Relaxed surfaces of GaCr2Mn3 (P-3m1)

Miller indices refer to the conventional cell with roughly a = 4.3 Å, c = 5.3 Å. A slab's termination, or an adsorbate's site, needn't be the most stable one. Unless it was free, the lattice is the bulk crystal's, which may come from another functional.

A (11-20) slab with H added as an adsorbate (8 Cr, 4 Ga, 1 H and 12 Mn atoms, net moment 13.9 μB), relaxed in RPBE with the first 12 atoms held:
25
Lattice="5.2062 0 0 0 7.3003 0 0 0 20.6022" pbc="T T F"
Ga 0 0 5.63
Mn 0.966 2.4 5.867
Mn 4.241 4.901 5.867
Mn 2.603 0 5.972
Cr 3.556 2.393 6.001
Cr 1.65 4.907 6.001
Cr 1.663 1.191 8.02
Mn 4.27 1.184 8.023
Ga 0 3.65 7.951
Mn 2.603 3.65 7.978
Mn 0.936 6.117 8.023
Cr 3.543 6.109 8.02
Mn 0.94 2.464 10.077
Cr 3.544 2.451 10.094
Cr 1.678 4.846 10.095
Mn 4.262 4.822 10.083
Mn 2.579 7.29 10.122
Ga 5.183 7.298 10.115
Cr 1.651 1.238 12.082
Mn 2.576 3.637 12.144
Cr 3.491 6.02 12.094
Mn 4.228 1.2 12.229
Mn 0.901 6.032 12.2
Ga 5.176 3.607 12.428
H 4.705 6.91 13.172

A (11-20) slab with H added as an adsorbate (8 Cr, 4 Ga, 1 H and 12 Mn atoms, net moment 13.6 μB), relaxed in RPBE with the first 12 atoms held:
25
Lattice="5.2062 0 0 0 7.3003 0 0 0 20.6022" pbc="T T F"
Ga 0 0 5.63
Mn 0.966 2.4 5.867
Mn 4.241 4.901 5.867
Mn 2.603 0 5.972
Cr 3.556 2.393 6.001
Cr 1.65 4.907 6.001
Cr 1.663 1.191 8.02
Mn 4.27 1.184 8.023
Ga 0 3.65 7.951
Mn 2.603 3.65 7.978
Mn 0.936 6.117 8.023
Cr 3.543 6.109 8.02
Ga 0 0 10.11
Mn 2.603 0 10.122
Mn 0.938 2.468 10.085
Cr 3.524 2.455 10.089
Cr 1.683 4.845 10.089
Mn 4.268 4.832 10.085
Cr 1.651 1.243 12.118
Cr 3.555 6.057 12.118
Mn 4.233 1.259 12.175
Mn 2.603 3.65 12.153
Mn 0.973 6.041 12.175
Ga 0 3.65 12.441
H 0 0 13.121

A (11-20) slab with CO added as an adsorbate (1 C, 8 Cr, 4 Ga, 12 Mn and 1 O atoms, net moment 12.5 μB), relaxed in RPBE with the first 12 atoms held:
26
Lattice="5.2062 0 0 0 7.3003 0 0 0 20.6022" pbc="T T F"
Ga 0 0 5.63
Mn 0.966 2.4 5.867
Mn 4.241 4.901 5.867
Mn 2.603 0 5.972
Cr 3.556 2.393 6.001
Cr 1.65 4.907 6.001
Cr 1.663 1.191 8.02
Mn 4.27 1.184 8.023
Ga 0 3.65 7.951
Mn 2.603 3.65 7.978
Mn 0.936 6.117 8.023
Cr 3.543 6.109 8.02
Mn 2.622 0.022 10.098
Mn 0.925 2.444 10.089
Cr 3.538 2.47 10.065
Cr 1.666 4.846 10.086
Mn 4.253 4.835 10.082
Ga 0.009 7.29 10.126
Cr 1.677 1.233 12.08
Mn 2.608 3.65 12.127
Cr 3.533 6.089 12.083
Mn 4.293 1.195 12.161
Mn 0.948 6.013 12.208
Ga 0.001 3.591 12.409
C 4.194 0.961 13.986
O 4.132 0.855 15.149

A (11-20) slab (8 Cr, 4 Ga and 12 Mn atoms, net moment 13.5 μB), relaxed in RPBE with the first 12 atoms held:
24
Lattice="5.2062 0 0 0 7.3003 0 0 0 20.6022" pbc="T T F"
Ga 0 0 5.63
Mn 0.966 2.4 5.867
Mn 4.241 4.901 5.867
Mn 2.603 0 5.972
Cr 3.556 2.393 6.001
Cr 1.65 4.907 6.001
Cr 1.663 1.191 8.02
Mn 4.27 1.184 8.023
Ga 0 3.65 7.951
Mn 2.603 3.65 7.978
Mn 0.936 6.117 8.023
Cr 3.543 6.109 8.02
Mn 0.937 2.462 10.077
Cr 3.544 2.458 10.082
Cr 1.658 4.839 10.081
Mn 4.264 4.834 10.077
Mn 2.602 7.299 10.122
Ga 5.205 7.298 10.152
Cr 1.647 1.257 12.1
Mn 2.599 3.651 12.129
Cr 3.55 6.043 12.099
Mn 4.239 1.246 12.236
Mn 0.961 6.05 12.239
Ga 5.204 3.646 12.457
